Relaxed structures from a DFT study of the Ti-terminated rock-salt TiN(111) / C54 TiSi2(001) junction

They can include metastable forms and reference structures, such as a clean host or a free molecule. Learned potentials proposed many of the starting structures, and made any amorphous part.

The stack (28 N, 30 Si and 50 Ti atoms), relaxed in r2SCAN under constraints:
108
Lattice="8.0913 0 0 -4.064 6.9965 0 0 0 34" pbc="T T F"
Ti 0.001 0.002 6.5
Ti 5.199 1.001 6.5
Ti 2.307 2.001 6.5
Ti -0.585 3 6.5
Ti 4.614 4 6.5
Ti 1.721 4.999 6.5
Ti -1.171 5.999 6.5
N 1.733 0.335 7.705
N 6.932 1.334 7.705
N 4.04 2.334 7.705
N 1.148 3.333 7.705
N -1.745 4.333 7.705
N 3.454 5.332 7.705
N 0.562 6.332 7.705
Ti 3.466 0.668 8.91
Ti 0.574 1.667 8.91
Ti 5.773 2.667 8.91
Ti 2.881 3.666 8.91
Ti -0.012 4.666 8.91
Ti -2.904 5.665 8.91
Ti 2.295 6.665 8.91
N 0 0.001 10.116
N 5.199 1.001 10.116
N 2.307 2 10.116
N -0.585 3 10.116
N 4.613 3.999 10.116
N 1.721 4.999 10.116
N -1.171 5.998 10.116
Ti 1.734 0.321 11.332
Ti 6.927 1.344 11.341
Ti 4.049 2.339 11.323
Ti 1.158 3.333 11.336
Ti -1.751 4.337 11.326
Ti 3.453 5.325 11.323
Ti 0.559 6.334 11.331
N 3.466 0.672 12.516
N 0.571 1.668 12.532
N 5.787 2.665 12.525
N 2.876 3.658 12.52
N -0.013 4.658 12.52
N -2.912 5.674 12.518
N 2.298 6.664 12.52
Ti 4.615 3.991 13.689
Ti -1.174 5.983 13.749
Ti 8.077 0.023 13.764
Ti 5.197 1.011 13.758
Ti 2.293 1.981 13.751
Ti -0.568 3.004 13.781
Ti 1.732 5 13.759
N 4.063 2.319 14.944
N 3.423 5.327 14.948
N 0.566 6.325 14.912
N 1.72 0.335 14.961
N 6.94 1.345 14.989
N 1.15 3.321 14.973
N -1.735 4.351 14.961
Ti 3.478 0.618 16.036
Ti 2.93 3.616 16.048
Ti -2.968 5.647 16.011
Ti 5.789 2.738 16.089
Ti 0.024 4.714 16.102
Ti 2.223 6.67 16.106
Ti 0.598 1.665 16.206
Si 3.074 1.875 18.209
Si 4.556 4.047 18.183
Si 0.512 6.31 18.218
Si -0.865 3.803 18.302
Si 3.426 6.341 18.268
Ti -2.074 6.424 18.441
Ti 5.904 1.551 18.474
Ti 1.789 4.077 18.464
Si 0.51 1.665 18.667
Ti 3.89 0.537 20.447
Si 5.232 2.904 20.521
Si -1.523 5.122 20.514
Ti 3.886 5.173 20.502
Si 1.225 0.524 20.629
Si 6.607 0.466 20.591
Si 2.502 2.834 20.557
Ti -0.188 2.878 20.634
Si 1.189 5.25 20.558
Ti -0.156 0.521 22.728
Si 2.55 0.476 22.697
Si 5.243 0.556 22.673
Si -1.57 2.807 22.718
Si 1.215 2.888 22.715
Ti 3.88 2.856 22.704
Si 2.51 5.15 22.682
Si -2.842 5.229 22.675
Ti -0.179 5.178 22.704
Si -0.818 1.718 24.857
Ti 1.862 1.688 24.857
Si 4.541 1.657 24.857
Ti -2.19 4.02 24.857
Si 0.49 3.989 24.857
Si 3.222 4.051 24.857
Si -3.562 6.322 24.857
Si -0.83 6.383 24.857
Ti 1.85 6.352 24.857
Si 0.496 1.657 26.999
Si 3.228 1.718 26.999
Ti 5.908 1.688 26.999
Ti 1.856 4.02 26.999
Si 4.535 3.989 26.999
Si -0.824 4.051 26.999
Si 0.484 6.322 26.999
Ti -2.196 6.352 26.999
Si 3.216 6.383 26.999

The stack (28 N, 30 Si and 50 Ti atoms), relaxed in r2SCAN under constraints:
108
Lattice="8.0913 0 0 -4.064 6.9965 0 0 0 34" pbc="T T F"
Ti 0.001 0.002 6.5
Ti 5.199 1.001 6.5
Ti 2.307 2.001 6.5
Ti -0.585 3 6.5
Ti 4.614 4 6.5
Ti 1.721 4.999 6.5
Ti -1.171 5.999 6.5
N 1.733 0.335 7.705
N 6.932 1.334 7.705
N 4.04 2.334 7.705
N 1.148 3.333 7.705
N -1.745 4.333 7.705
N 3.454 5.332 7.705
N 0.562 6.332 7.705
Ti 3.466 0.668 8.91
Ti 0.574 1.667 8.91
Ti 5.773 2.667 8.91
Ti 2.881 3.666 8.91
Ti -0.012 4.666 8.91
Ti -2.904 5.665 8.91
Ti 2.295 6.665 8.91
N 0 0.001 10.116
N 5.199 1.001 10.116
N 2.307 2 10.116
N -0.585 3 10.116
N 4.613 3.999 10.116
N 1.721 4.999 10.116
N -1.171 5.998 10.116
Ti 1.721 0.331 11.334
Ti 6.933 1.334 11.319
Ti 4.029 2.337 11.336
Ti 1.155 3.338 11.328
Ti -1.735 4.326 11.332
Ti 3.455 5.323 11.33
Ti 0.566 6.341 11.331
N 3.461 0.667 12.525
N 0.577 1.673 12.519
N 5.765 2.663 12.519
N 2.883 3.664 12.536
N -0.014 4.671 12.52
N -2.9 5.658 12.525
N 2.302 6.662 12.514
Ti 5.2 1.002 13.747
Ti -0.593 2.99 13.737
Ti 1.717 4.974 13.743
Ti -1.173 6.008 13.74
Ti -4.059 6.996 13.741
Ti 2.323 2.007 13.769
Ti 4.606 4.01 13.772
N 6.929 1.339 14.904
N -1.76 4.292 14.95
N 0.593 6.345 14.939
N 1.714 0.355 14.953
N 4.02 2.33 14.997
N 1.144 3.348 14.974
N 3.478 5.314 14.979
Ti -0.055 4.723 16.045
Ti 2.366 6.666 16.018
Ti 3.44 0.602 16.11
Ti 0.521 1.706 16.052
Ti 5.752 2.588 16.09
Ti -2.82 5.677 16.114
Ti 2.857 3.684 16.195
Si 6.967 1.274 18.237
Si 0.262 3.45 18.237
Si -1.145 6.002 18.175
Si 4.332 1.451 18.342
Si 4.052 6.031 18.278
Ti 1.451 5.88 18.44
Ti 1.659 1.282 18.47
Ti 5.579 3.77 18.471
Si 2.917 3.657 18.657
Si 4.95 0.191 20.52
Ti 7.634 0.156 20.523
Si 6.276 2.422 20.535
Ti -0.473 4.796 20.455
Si 2.232 0.08 20.566
Ti 3.609 2.447 20.633
Si 0.919 2.502 20.567
Si 2.202 4.804 20.626
Si 4.905 4.867 20.589
Ti 3.6 0.149 22.711
Si 6.265 0.1 22.687
Si 0.915 0.179 22.692
Si 2.207 2.441 22.721
Ti -0.459 2.473 22.711
Si 4.986 2.521 22.725
Si -1.824 4.772 22.679
Ti 3.577 4.808 22.732
Si 0.872 4.851 22.699
Si 0.199 1.279 24.864
Si 2.931 1.341 24.864
Ti 5.611 1.31 24.864
Ti 1.559 3.642 24.864
Si 4.239 3.612 24.864
Si -1.121 3.673 24.864
Si 0.187 5.944 24.864
Ti -2.493 5.974 24.864
Si 2.919 6.005 24.864
Ti 1.565 1.31 27.006
Si 4.245 1.279 27.006
Si 6.977 1.341 27.006
Si 0.193 3.612 27.006
Ti 5.605 3.642 27.006
Si 2.925 3.673 27.006
Si 4.232 5.944 27.006
Si -1.127 6.005 27.006
Ti 1.553 5.974 27.006

The stack (28 N, 30 Si and 50 Ti atoms), relaxed in r2SCAN under constraints:
108
Lattice="8.0913 0 0 -4.064 6.9965 0 0 0 34" pbc="T T F"
Ti 0.001 0.002 6.5
Ti 5.199 1.001 6.5
Ti 2.307 2.001 6.5
Ti -0.585 3 6.5
Ti 4.614 4 6.5
Ti 1.721 4.999 6.5
Ti -1.171 5.999 6.5
N 1.733 0.335 7.705
N 6.932 1.334 7.705
N 4.04 2.334 7.705
N 1.148 3.333 7.705
N -1.745 4.333 7.705
N 3.454 5.332 7.705
N 0.562 6.332 7.705
Ti 3.466 0.668 8.91
Ti 0.574 1.667 8.91
Ti 5.773 2.667 8.91
Ti 2.881 3.666 8.91
Ti -0.012 4.666 8.91
Ti -2.904 5.665 8.91
Ti 2.295 6.665 8.91
N 0 0.001 10.116
N 5.199 1.001 10.116
N 2.307 2 10.116
N -0.585 3 10.116
N 4.613 3.999 10.116
N 1.721 4.999 10.116
N -1.171 5.998 10.116
Ti 1.732 0.32 11.331
Ti 6.933 1.331 11.333
Ti 4.051 2.337 11.328
Ti 1.147 3.331 11.336
Ti -1.748 4.329 11.325
Ti 3.449 5.333 11.324
Ti 0.565 6.333 11.327
N 3.465 0.668 12.515
N 0.571 1.67 12.534
N 5.785 2.663 12.525
N 2.875 3.656 12.515
N -0.013 4.659 12.523
N -2.906 5.67 12.519
N 2.297 6.664 12.526
Ti 5.191 1.001 13.747
Ti 4.613 4.006 13.701
Ti -1.168 5.991 13.748
Ti -0.013 0.026 13.762
Ti 2.295 1.983 13.761
Ti -0.581 2.997 13.779
Ti 1.732 5.002 13.754
N 1.729 0.328 14.95
N 4.059 2.322 14.935
N -1.725 4.332 14.943
N 0.549 6.319 14.936
N 6.953 1.332 15.031
N 1.146 3.327 14.966
N 3.43 5.345 14.952
Ti 2.91 3.64 16.027
Ti -2.922 5.631 15.992
Ti 3.477 0.652 16.08
Ti 5.767 2.686 16.068
Ti 0.013 4.686 16.106
Ti 2.198 6.654 16.113
Ti 0.657 1.669 16.203
Si 4.396 4.36 18.097
Si 5.432 1.357 18.211
Si 2.941 2.002 18.199
Si 0.231 6.112 18.322
Si 3.373 6.612 18.324
Ti -1.258 3.809 18.479
Ti 1.856 4.249 18.5
Ti -2.19 6.65 18.463
Si 0.544 1.939 18.706
Ti 4.083 0.809 20.43
Si 6.736 0.811 20.546
Si -1.291 5.432 20.543
Ti 4.072 5.431 20.496
Si 2.717 3.071 20.585
Si 5.497 3.093 20.616
Si 1.368 5.543 20.589
Si 1.409 0.814 20.673
Ti 0.059 3.169 20.775
Si 2.746 0.753 22.739
Si 5.444 0.838 22.716
Ti 4.088 3.143 22.742
Si -2.646 5.497 22.704
Ti 0.013 5.459 22.75
Si 2.712 5.454 22.703
Ti 0.02 0.803 22.758
Si -1.375 3.093 22.794
Si 1.434 3.172 22.801
Si 4.731 1.934 24.91
Si -0.628 1.995 24.91
Ti 2.052 1.965 24.91
Ti -2 4.297 24.91
Si 0.68 4.267 24.91
Si 3.412 4.328 24.91
Si -3.372 6.599 24.91
Ti 2.039 6.629 24.91
Si -0.64 6.66 24.91
Si 0.686 1.934 27.052
Si 3.418 1.995 27.052
Ti 6.097 1.965 27.052
Si -0.634 4.328 27.052
Ti 2.046 4.297 27.052
Si 4.725 4.267 27.052
Ti -2.006 6.629 27.052
Si 0.673 6.599 27.052
Si 3.406 6.66 27.052

The stack (28 N, 30 Si and 50 Ti atoms, net moment 6.8 μB), relaxed in r2SCAN under constraints:
108
Lattice="8.0913 0 0 -4.064 6.9965 0 0 0 34" pbc="T T F"
Ti 0.001 0.002 6.5
Ti 5.199 1.001 6.5
Ti 2.307 2.001 6.5
Ti -0.585 3 6.5
Ti 4.614 4 6.5
Ti 1.721 4.999 6.5
Ti -1.171 5.999 6.5
N 1.733 0.335 7.705
N 6.932 1.334 7.705
N 4.04 2.334 7.705
N 1.148 3.333 7.705
N -1.745 4.333 7.705
N 3.454 5.332 7.705
N 0.562 6.332 7.705
Ti 3.466 0.668 8.91
Ti 0.574 1.667 8.91
Ti 5.773 2.667 8.91
Ti 2.881 3.666 8.91
Ti -0.012 4.666 8.91
Ti -2.904 5.665 8.91
Ti 2.295 6.665 8.91
N 0 0.001 10.116
N 5.199 1.001 10.116
N 2.307 2 10.116
N -0.585 3 10.116
N 4.613 3.999 10.116
N 1.721 4.999 10.116
N -1.171 5.998 10.116
Ti 1.734 0.321 11.337
Ti 6.926 1.342 11.345
Ti 4.049 2.339 11.326
Ti 1.157 3.334 11.34
Ti -1.751 4.337 11.329
Ti 3.453 5.325 11.327
Ti 0.559 6.334 11.334
N 3.465 0.671 12.523
N 0.571 1.668 12.539
N 5.787 2.665 12.532
N 2.876 3.657 12.528
N -0.013 4.658 12.528
N -2.913 5.674 12.526
N 2.298 6.664 12.527
Ti 4.615 3.991 13.697
Ti 8.076 0.023 13.771
Ti 5.197 1.01 13.764
Ti 2.292 1.98 13.757
Ti -0.568 3.003 13.788
Ti 1.731 5 13.765
Ti -1.174 5.983 13.755
N 4.062 2.319 14.95
N 0.565 6.325 14.919
N 1.721 0.334 14.967
N 6.94 1.345 14.996
N 1.151 3.321 14.979
N -1.735 4.35 14.966
N 3.423 5.326 14.954
Ti 3.479 0.617 16.046
Ti -2.968 5.646 16.022
Ti 5.789 2.738 16.099
Ti 2.929 3.615 16.057
Ti 0.023 4.713 16.11
Ti 2.222 6.669 16.115
Ti 0.601 1.665 16.215
Si 3.069 1.875 18.219
Si 4.551 4.046 18.194
Si 0.51 6.306 18.229
Si -0.87 3.799 18.31
Si 3.419 6.336 18.283
Ti 5.898 1.548 18.483
Ti 1.783 4.074 18.473
Ti -2.078 6.423 18.452
Si 0.503 1.662 18.677
Ti 3.883 0.533 20.457
Si 5.225 2.9 20.531
Si -1.529 5.12 20.525
Ti 3.879 5.169 20.516
Si 1.217 0.519 20.64
Si 6.601 0.463 20.601
Si 2.495 2.832 20.567
Ti -0.196 2.875 20.645
Si 1.183 5.247 20.568
Ti -0.161 0.517 22.741
Si 2.544 0.473 22.709
Si 5.237 0.552 22.685
Si -1.575 2.804 22.73
Si 1.209 2.884 22.728
Ti 3.873 2.853 22.716
Si 2.504 5.146 22.695
Si -2.848 5.225 22.689
Ti -0.185 5.174 22.716
Si -0.824 1.715 24.871
Ti 1.855 1.684 24.871
Si 4.535 1.654 24.871
Ti -2.196 4.016 24.871
Si 0.483 3.986 24.871
Si 3.215 4.047 24.871
Si -3.569 6.318 24.871
Ti 1.843 6.348 24.871
Si -0.836 6.379 24.871
Si 0.489 1.654 27.013
Si 3.221 1.715 27.013
Ti 5.901 1.684 27.013
Si -0.83 4.047 27.013
Ti 1.849 4.016 27.013
Si 4.529 3.986 27.013
Ti -2.203 6.348 27.013
Si 0.477 6.318 27.013
Si 3.209 6.379 27.013

One of the parted halves (28 N and 35 Ti atoms), relaxed in r2SCAN with the first 28 atoms held:
63
Lattice="8.0913 0 0 -4.064 6.9965 0 0 0 34" pbc="T T F"
Ti 0.001 0.002 6.5
Ti 5.199 1.001 6.5
Ti 2.307 2.001 6.5
Ti -0.585 3 6.5
Ti 4.614 4 6.5
Ti 1.721 4.999 6.5
Ti -1.171 5.999 6.5
N 1.733 0.335 7.705
N 6.932 1.334 7.705
N 4.04 2.334 7.705
N 1.148 3.333 7.705
N -1.745 4.333 7.705
N 3.454 5.332 7.705
N 0.562 6.332 7.705
Ti 3.466 0.668 8.91
Ti 0.574 1.667 8.91
Ti 5.773 2.667 8.91
Ti 2.881 3.666 8.91
Ti -0.012 4.666 8.91
Ti -2.904 5.665 8.91
Ti 2.295 6.665 8.91
N 0 0.001 10.116
N 5.199 1.001 10.116
N 2.307 2 10.116
N -0.585 3 10.116
N 4.613 3.999 10.116
N 1.721 4.999 10.116
N -1.171 5.998 10.116
Ti 1.733 0.334 11.335
Ti 6.932 1.334 11.335
Ti 4.039 2.333 11.335
Ti 1.147 3.333 11.335
Ti -1.745 4.332 11.335
Ti 3.454 5.332 11.335
Ti 0.562 6.331 11.335
N 3.466 0.667 12.504
N 0.573 1.666 12.503
N 5.772 2.666 12.503
N 2.88 3.665 12.504
N -0.012 4.665 12.503
N -2.905 5.664 12.503
N 2.294 6.664 12.504
Ti 0 0 13.724
Ti 5.199 0.999 13.724
Ti 2.306 1.999 13.724
Ti -0.586 2.998 13.724
Ti 4.613 3.998 13.724
Ti 1.72 4.997 13.724
Ti -1.172 5.997 13.723
N 1.732 0.333 14.979
N 6.931 1.332 14.979
N 4.039 2.332 14.98
N 1.146 3.331 14.98
N -1.746 4.331 14.98
N 3.453 5.33 14.98
N 0.561 6.33 14.98
Ti 3.465 0.665 16.005
Ti 0.572 1.664 16.005
Ti 5.771 2.664 16.006
Ti 2.879 3.663 16.006
Ti -0.014 4.663 16.006
Ti -2.906 5.662 16.006
Ti 2.293 6.662 16.006

One of the parted halves (28 N and 35 Ti atoms, net moment 2.7 μB), relaxed in r2SCAN with the first 28 atoms held:
63
Lattice="8.0913 0 0 -4.064 6.9965 0 0 0 34" pbc="T T F"
Ti 0.001 0.002 6.5
Ti 5.199 1.001 6.5
Ti 2.307 2.001 6.5
Ti -0.585 3 6.5
Ti 4.614 4 6.5
Ti 1.721 4.999 6.5
Ti -1.171 5.999 6.5
N 1.733 0.335 7.705
N 6.932 1.334 7.705
N 4.04 2.334 7.705
N 1.148 3.333 7.705
N -1.745 4.333 7.705
N 3.454 5.332 7.705
N 0.562 6.332 7.705
Ti 3.466 0.668 8.91
Ti 0.574 1.667 8.91
Ti 5.773 2.667 8.91
Ti 2.881 3.666 8.91
Ti -0.012 4.666 8.91
Ti -2.904 5.665 8.91
Ti 2.295 6.665 8.91
N 0 0.001 10.116
N 5.199 1.001 10.116
N 2.307 2 10.116
N -0.585 3 10.116
N 4.613 3.999 10.116
N 1.721 4.999 10.116
N -1.171 5.998 10.116
Ti 1.734 0.334 11.328
Ti 6.932 1.334 11.328
Ti 4.039 2.333 11.328
Ti 1.147 3.333 11.328
Ti -1.745 4.332 11.328
Ti 3.454 5.331 11.328
Ti 0.562 6.331 11.328
N 3.466 0.667 12.518
N 0.574 1.666 12.518
N 5.773 2.666 12.518
N 2.88 3.665 12.518
N -0.012 4.665 12.518
N -2.904 5.664 12.518
N 2.294 6.664 12.518
Ti 0 0 13.748
Ti 5.199 1 13.748
Ti 2.306 1.999 13.748
Ti -0.586 2.999 13.748
Ti 4.613 3.998 13.749
Ti 1.721 4.997 13.748
Ti -1.172 5.997 13.747
N 1.733 0.334 14.972
N 6.932 1.332 14.972
N 4.039 2.331 14.974
N 1.146 3.331 14.974
N -1.746 4.331 14.972
N 3.454 5.33 14.974
N 0.562 6.33 14.973
Ti 3.465 0.663 16.03
Ti 0.572 1.663 16.03
Ti 5.773 2.663 16.03
Ti 2.879 3.663 16.03
Ti -0.015 4.664 16.03
Ti -2.904 5.665 16.03
Ti 2.295 6.663 16.03

One of the parted halves (30 Si and 15 Ti atoms), relaxed in r2SCAN with the first 18 atoms held:
45
Lattice="8.0913 0 0 -4.064 6.9965 0 0 0 34" pbc="T T F"
Si -0.824 1.715 24.871
Ti 1.855 1.684 24.871
Si 4.535 1.654 24.871
Ti -2.196 4.016 24.871
Si 0.483 3.986 24.871
Si 3.215 4.047 24.871
Si -3.569 6.318 24.871
Ti 1.843 6.348 24.871
Si -0.836 6.379 24.871
Si 0.489 1.654 27.013
Si 3.221 1.715 27.013
Ti 5.901 1.684 27.013
Si -0.83 4.047 27.013
Ti 1.849 4.016 27.013
Si 4.529 3.986 27.013
Ti -2.203 6.348 27.013
Si 0.477 6.318 27.013
Si 3.209 6.379 27.013
Si 0.493 1.658 18.41
Si 3.205 1.724 18.418
Ti 5.897 1.682 18.388
Si -0.838 4.039 18.411
Ti 1.85 4.017 18.386
Si 4.54 3.983 18.415
Ti -2.201 6.349 18.39
Si 0.489 6.305 18.418
Si 3.2 6.382 18.413
Ti 3.88 0.517 20.565
Si 6.557 0.474 20.563
Si 1.202 0.561 20.562
Ti -0.172 2.849 20.569
Si 2.505 2.809 20.566
Si 5.243 2.892 20.565
Si -1.544 5.138 20.562
Si 1.194 5.223 20.566
Ti 3.87 5.183 20.567
Ti -0.165 0.518 22.716
Si 2.51 0.478 22.716
Si 5.251 0.557 22.717
Si -1.542 2.811 22.718
Si 1.2 2.889 22.719
Ti 3.875 2.85 22.716
Si 2.499 5.143 22.718
Si -2.851 5.221 22.717
Ti -0.177 5.182 22.716
